Relaxed structures from a DFT study of Hf(CH3NCH2)(N(CH3)2)3 adsorbed on Hf/N-terminated HfN(100)

They can include metastable forms and reference structures, such as a clean host or a free molecule. Learned potentials proposed many of the starting structures, and made any amorphous part.

A slab (C8H23Hf61N64), relaxed in rev-vdW-DF2 with the first 60 atoms held:
156
Lattice="13.205 0 0 -6.2141 11.6514 0 0 0 27.5" pbc="T T F"
N 0.01 0 6
Hf 8.166 0.388 6
N 3.117 0.777 6
Hf 11.273 1.165 6
N 6.224 1.554 6
Hf 1.175 1.942 6
N 9.331 2.33 6
Hf 4.282 2.719 6
N -0.767 3.107 6
Hf 7.389 3.495 6
N 2.34 3.884 6
Hf 10.496 4.272 6
N 5.447 4.661 6
Hf 0.398 5.049 6
N 8.554 5.437 6
Hf 3.505 5.826 6
N -1.544 6.214 6
Hf 6.613 6.603 6
N 1.563 6.991 6
Hf -3.485 7.379 6
N 4.671 7.768 6
Hf -0.378 8.156 6
N 7.778 8.544 6
Hf 2.729 8.933 6
N -2.32 9.321 6
Hf 5.836 9.71 6
N 0.787 10.098 6
Hf -4.262 10.486 6
N 3.894 10.875 6
Hf -1.155 11.263 6
Hf 0.01 0 8.265
N 8.166 0.388 8.265
Hf 3.117 0.777 8.265
N 11.273 1.165 8.265
Hf 6.224 1.554 8.265
N 1.175 1.942 8.265
Hf 9.331 2.33 8.265
N 4.282 2.719 8.265
Hf -0.767 3.107 8.265
N 7.389 3.495 8.265
Hf 2.34 3.884 8.265
N 10.496 4.272 8.265
Hf 5.447 4.661 8.265
N 0.398 5.049 8.265
Hf 8.554 5.437 8.265
N 3.505 5.826 8.265
Hf -1.544 6.214 8.265
N 6.613 6.603 8.265
Hf 1.563 6.991 8.265
N -3.485 7.379 8.265
Hf 4.671 7.768 8.265
N -0.378 8.156 8.265
Hf 7.778 8.544 8.265
N 2.729 8.933 8.265
Hf -2.32 9.321 8.265
N 5.836 9.71 8.265
Hf 0.787 10.098 8.265
N -4.262 10.486 8.265
Hf 3.894 10.875 8.265
N -1.155 11.263 8.265
Hf 8.168 0.385 10.53
Hf 11.303 1.171 10.531
Hf 4.253 2.71 10.531
Hf 7.386 3.494 10.53
Hf 10.513 4.261 10.533
Hf 0.404 5.022 10.545
Hf 3.495 5.808 10.532
Hf 6.609 6.599 10.521
Hf -3.489 7.377 10.525
Hf -0.375 8.159 10.526
Hf 2.729 8.937 10.523
Hf 5.848 9.731 10.536
Hf -4.27 10.514 10.509
Hf -1.17 11.273 10.538
N 0.019 0.004 10.595
N 3.107 0.779 10.598
N 6.214 1.555 10.571
Hf 1.169 1.955 10.639
N 9.338 2.327 10.561
N -0.77 3.107 10.555
N 2.34 3.881 10.559
N 5.439 4.653 10.554
N 8.558 5.432 10.563
N -1.539 6.212 10.561
N 1.562 6.986 10.562
N 4.67 7.769 10.572
N 7.78 8.553 10.567
N -2.329 9.325 10.565
N 0.782 10.102 10.563
N 3.903 10.883 10.569
Hf 6.232 1.549 12.713
Hf 9.314 2.326 12.709
Hf 5.462 4.662 12.707
Hf 8.55 5.434 12.71
Hf -1.551 6.229 12.704
Hf 1.559 7.011 12.707
Hf 4.674 7.771 12.711
Hf 7.778 8.521 12.707
Hf -2.313 9.309 12.702
Hf 0.783 10.099 12.717
N -4.26 10.446 12.718
Hf 3.884 10.871 12.712
N 11.267 1.149 12.796
N 4.299 2.713 12.792
Hf -0.807 3.129 12.83
Hf 2.372 3.924 12.84
N 10.468 4.285 12.827
N 0.391 5.091 12.838
N 3.522 5.854 12.827
N 8.168 0.384 12.864
Hf 3.122 0.775 12.863
N 1.162 1.981 12.936
N 7.385 3.489 12.865
N 6.609 6.603 12.854
N -3.49 7.377 12.857
N -0.38 8.159 12.86
N 2.73 8.938 12.853
N 5.842 9.705 12.86
N -1.162 11.255 12.866
Hf -6.188 11.63 12.893
H -3.472 10.955 14.819
N 0.739 0.071 15.084
N 2.667 3.854 15.147
C 2.212 0.204 15.196
H 10.106 2.462 15.184
N -1.026 2.992 15.18
H 4.725 4.451 15.172
H 11.248 1.082 15.284
Hf 1.083 2.239 15.259
H 4.434 2.679 15.3
H -0.628 5.083 15.316
H 1.194 5.369 15.423
H -2.343 4.633 15.488
C 11.087 2.115 15.609
C 4.045 3.66 15.596
H 2.875 5.928 15.585
C -1.307 4.329 15.739
C 2.186 5.085 15.801
H 7.457 9.792 15.933
C 7.144 10.845 16.097
H 6.042 10.872 16.054
H 2.517 0.264 16.259
H 10.941 2.13 16.704
H 4.133 3.772 16.691
H -1.205 4.357 16.84
H 2.118 4.965 16.9
H -5.745 11.136 17.116
H 3.249 1.952 17.392
N 1.149 2.291 17.363
H -0.886 2.551 17.887
C 2.4 2.077 18.076
C 0.09 2.374 18.349
H 2.353 1.164 18.709
H 2.635 2.922 18.759
H 0.01 1.441 18.948
H 0.27 3.196 19.075

A slab (C8H23Hf61N64), relaxed in rev-vdW-DF2 with the first 60 atoms held:
156
Lattice="13.205 0 0 -6.2141 11.6514 0 0 0 27.5" pbc="T T F"
N 0.01 0 6
Hf 8.166 0.388 6
N 3.117 0.777 6
Hf 11.273 1.165 6
N 6.224 1.554 6
Hf 1.175 1.942 6
N 9.331 2.33 6
Hf 4.282 2.719 6
N -0.767 3.107 6
Hf 7.389 3.495 6
N 2.34 3.884 6
Hf 10.496 4.272 6
N 5.447 4.661 6
Hf 0.398 5.049 6
N 8.554 5.437 6
Hf 3.505 5.826 6
N -1.544 6.214 6
Hf 6.613 6.603 6
N 1.563 6.991 6
Hf -3.485 7.379 6
N 4.671 7.768 6
Hf -0.378 8.156 6
N 7.778 8.544 6
Hf 2.729 8.933 6
N -2.32 9.321 6
Hf 5.836 9.71 6
N 0.787 10.098 6
Hf -4.262 10.486 6
N 3.894 10.875 6
Hf -1.155 11.263 6
Hf 0.01 0 8.265
N 8.166 0.388 8.265
Hf 3.117 0.777 8.265
N 11.273 1.165 8.265
Hf 6.224 1.554 8.265
N 1.175 1.942 8.265
Hf 9.331 2.33 8.265
N 4.282 2.719 8.265
Hf -0.767 3.107 8.265
N 7.389 3.495 8.265
Hf 2.34 3.884 8.265
N 10.496 4.272 8.265
Hf 5.447 4.661 8.265
N 0.398 5.049 8.265
Hf 8.554 5.437 8.265
N 3.505 5.826 8.265
Hf -1.544 6.214 8.265
N 6.613 6.603 8.265
Hf 1.563 6.991 8.265
N -3.485 7.379 8.265
Hf 4.671 7.768 8.265
N -0.378 8.156 8.265
Hf 7.778 8.544 8.265
N 2.729 8.933 8.265
Hf -2.32 9.321 8.265
N 5.836 9.71 8.265
Hf 0.787 10.098 8.265
N -4.262 10.486 8.265
Hf 3.894 10.875 8.265
N -1.155 11.263 8.265
Hf 8.137 0.38 10.509
Hf 11.274 1.169 10.524
Hf 1.192 1.931 10.529
Hf 4.291 2.689 10.54
Hf 7.374 3.476 10.538
Hf 10.495 4.277 10.519
Hf 0.398 5.053 10.527
Hf 3.51 5.827 10.528
Hf 6.609 6.599 10.524
Hf -3.476 7.397 10.534
Hf -0.385 8.188 10.532
Hf 2.712 8.942 10.535
Hf 5.836 9.706 10.527
Hf -4.234 10.492 10.545
N 3.115 0.778 10.552
N 6.225 1.542 10.595
N 9.324 2.324 10.566
N -0.761 3.108 10.562
N 2.345 3.879 10.564
N 5.444 4.649 10.572
N 8.552 5.437 10.572
N -1.542 6.225 10.559
N 1.558 6.999 10.571
N 4.665 7.77 10.565
N 7.782 8.548 10.563
N -2.318 9.321 10.565
N 0.782 10.107 10.583
N 3.886 10.88 10.563
Hf -1.169 11.262 10.637
N -6.199 11.648 10.556
Hf 13.199 0 12.7
N 8.209 0.405 12.713
Hf 9.351 2.34 12.706
Hf -0.768 3.113 12.707
Hf 2.337 3.903 12.709
Hf 5.445 4.667 12.719
Hf 8.552 5.433 12.714
Hf -1.538 6.199 12.706
Hf 1.569 6.987 12.713
Hf 4.67 7.77 12.717
Hf 7.759 8.539 12.707
Hf 3.907 10.875 12.7
Hf 3.07 0.801 12.823
N 1.148 1.966 12.809
N 4.286 2.735 12.826
N -3.498 7.354 12.836
N -0.366 8.141 12.801
N -4.301 10.471 12.835
N 11.273 1.171 12.857
Hf 6.245 1.543 12.882
N 7.396 3.489 12.861
N 10.494 4.275 12.853
N 0.4 5.056 12.861
N 3.508 5.827 12.862
N 6.609 6.598 12.854
N 2.733 8.943 12.86
Hf -2.332 9.279 12.855
N 5.833 9.708 12.859
Hf 0.79 10.092 12.865
N -1.2 11.26 12.948
H 2.027 11.098 14.951
N 6.561 0.791 15.067
C 0.929 11.071 15.114
N 2.957 0.947 15.186
H 0.896 1.456 15.213
N -2.077 9.143 15.158
H -0.125 8.322 15.337
H -4.981 11.347 15.263
Hf -1.48 11.285 15.29
H 2.66 3.058 15.397
H 4.359 2.533 15.472
H -1.447 7.126 15.497
H -3.751 7.886 15.539
H -4.131 9.624 15.465
C 1.575 0.681 15.617
C -1.138 8.174 15.731
H 8.224 1.915 15.751
C 3.338 2.248 15.761
C -3.379 8.897 15.804
H 6.647 2.732 15.916
C 7.152 1.754 15.998
H 0.842 10.635 16.134
H 1.467 0.705 16.716
H -1.11 8.264 16.835
H 3.264 2.237 16.865
H -3.307 8.949 16.906
H 7.101 1.428 17.05
N -1.433 11.252 17.407
H -3.554 11.168 17.555
H 0.645 11.126 17.874
C -2.663 11.242 18.186
C -0.337 11.167 18.359
H 3.449 0.502 18.814
H -2.69 10.378 18.885
H 5.885 0.387 19.05
H -0.43 10.263 18.998

A slab (C8H23Hf61N64), relaxed in rev-vdW-DF2 with the first 60 atoms held:
156
Lattice="13.205 0 0 -6.2141 11.6514 0 0 0 27.5" pbc="T T F"
N 0.01 0 6
Hf 8.166 0.388 6
N 3.117 0.777 6
Hf 11.273 1.165 6
N 6.224 1.554 6
Hf 1.175 1.942 6
N 9.331 2.33 6
Hf 4.282 2.719 6
N -0.767 3.107 6
Hf 7.389 3.495 6
N 2.34 3.884 6
Hf 10.496 4.272 6
N 5.447 4.661 6
Hf 0.398 5.049 6
N 8.554 5.437 6
Hf 3.505 5.826 6
N -1.544 6.214 6
Hf 6.613 6.603 6
N 1.563 6.991 6
Hf -3.485 7.379 6
N 4.671 7.768 6
Hf -0.378 8.156 6
N 7.778 8.544 6
Hf 2.729 8.933 6
N -2.32 9.321 6
Hf 5.836 9.71 6
N 0.787 10.098 6
Hf -4.262 10.486 6
N 3.894 10.875 6
Hf -1.155 11.263 6
Hf 0.01 0 8.265
N 8.166 0.388 8.265
Hf 3.117 0.777 8.265
N 11.273 1.165 8.265
Hf 6.224 1.554 8.265
N 1.175 1.942 8.265
Hf 9.331 2.33 8.265
N 4.282 2.719 8.265
Hf -0.767 3.107 8.265
N 7.389 3.495 8.265
Hf 2.34 3.884 8.265
N 10.496 4.272 8.265
Hf 5.447 4.661 8.265
N 0.398 5.049 8.265
Hf 8.554 5.437 8.265
N 3.505 5.826 8.265
Hf -1.544 6.214 8.265
N 6.613 6.603 8.265
Hf 1.563 6.991 8.265
N -3.485 7.379 8.265
Hf 4.671 7.768 8.265
N -0.378 8.156 8.265
Hf 7.778 8.544 8.265
N 2.729 8.933 8.265
Hf -2.32 9.321 8.265
N 5.836 9.71 8.265
Hf 0.787 10.098 8.265
N -4.262 10.486 8.265
Hf 3.894 10.875 8.265
N -1.155 11.263 8.265
Hf 8.162 0.382 10.528
Hf 11.275 1.165 10.523
Hf 1.174 1.942 10.531
Hf 4.284 2.72 10.529
Hf 7.389 3.497 10.522
Hf 10.509 4.293 10.526
Hf 0.391 5.08 10.528
Hf 3.49 5.837 10.531
Hf 6.613 6.603 10.53
Hf -3.455 7.389 10.529
Hf 2.713 8.918 10.53
Hf 5.835 9.712 10.53
Hf -4.246 10.477 10.531
Hf -1.161 11.24 10.531
N 3.119 0.774 10.563
N 6.222 1.547 10.559
N 9.335 2.336 10.575
N -0.763 3.117 10.568
N 2.333 3.89 10.569
N 5.442 4.666 10.565
N 8.561 5.445 10.568
N -1.544 6.214 10.559
N 1.564 6.99 10.562
N 4.668 7.769 10.563
N 7.785 8.542 10.569
N -2.323 9.321 10.565
N 0.782 10.087 10.565
N 3.889 10.87 10.564
N -6.198 11.649 10.567
Hf -0.387 8.143 10.657
Hf 0.009 0.004 12.714
Hf 3.116 0.79 12.712
Hf 6.22 1.573 12.702
Hf 9.33 2.33 12.716
Hf -0.764 3.095 12.712
Hf 2.345 3.874 12.713
Hf 5.451 4.661 12.713
Hf 8.541 5.433 12.711
Hf 4.679 7.773 12.714
Hf 7.765 8.544 12.713
Hf 0.815 10.146 12.73
Hf 3.911 10.88 12.709
N 8.174 0.401 12.839
N 10.485 4.253 12.811
N 0.404 5.029 12.794
N 3.523 5.819 12.82
N -3.507 7.374 12.795
N 2.747 8.946 12.821
N -4.277 10.499 12.825
N -1.153 11.285 12.823
N 11.273 1.168 12.851
N 1.174 1.943 12.864
N 4.285 2.724 12.864
N 7.391 3.497 12.852
Hf -1.566 6.18 12.86
N 6.613 6.602 12.864
Hf 1.592 6.977 12.857
Hf -2.348 9.338 12.87
N 5.838 9.715 12.866
N -0.373 8.165 13.013
N 1.629 6.914 15.142
N -2.413 9.317 15.138
H 0.664 11.258 15.064
H -1.316 4.833 15.284
H 0.742 4.992 15.348
H -2.84 5.729 15.294
C -1.728 5.878 15.262
H 3.754 7.108 15.323
H -3.665 7.608 15.336
Hf -0.436 8.039 15.254
H -1.541 11.246 15.348
H 2.539 4.993 15.398
H 2.826 8.65 15.406
H -4.523 9.183 15.448
H -3.322 11.205 15.536
C 1.617 5.553 15.694
C 2.811 7.591 15.688
C -3.583 8.634 15.707
C -2.373 10.654 15.743
C 0.953 10.903 16.073
H 2.062 10.989 16.137
N 0.487 9.566 16.323
N -1.276 6.634 16.41
H 1.604 5.567 16.802
H 2.846 7.518 16.792
H -3.534 8.601 16.813
H -2.269 10.6 16.845
H 0.533 11.642 16.791
C -1.594 6.093 17.704
C 0.757 9.188 17.703
H -1.147 5.085 17.84
H -2.69 5.975 17.828
H 0.48 8.136 17.891
H 1.832 9.293 17.96
H 0.186 9.817 18.418
H -1.227 6.747 18.51
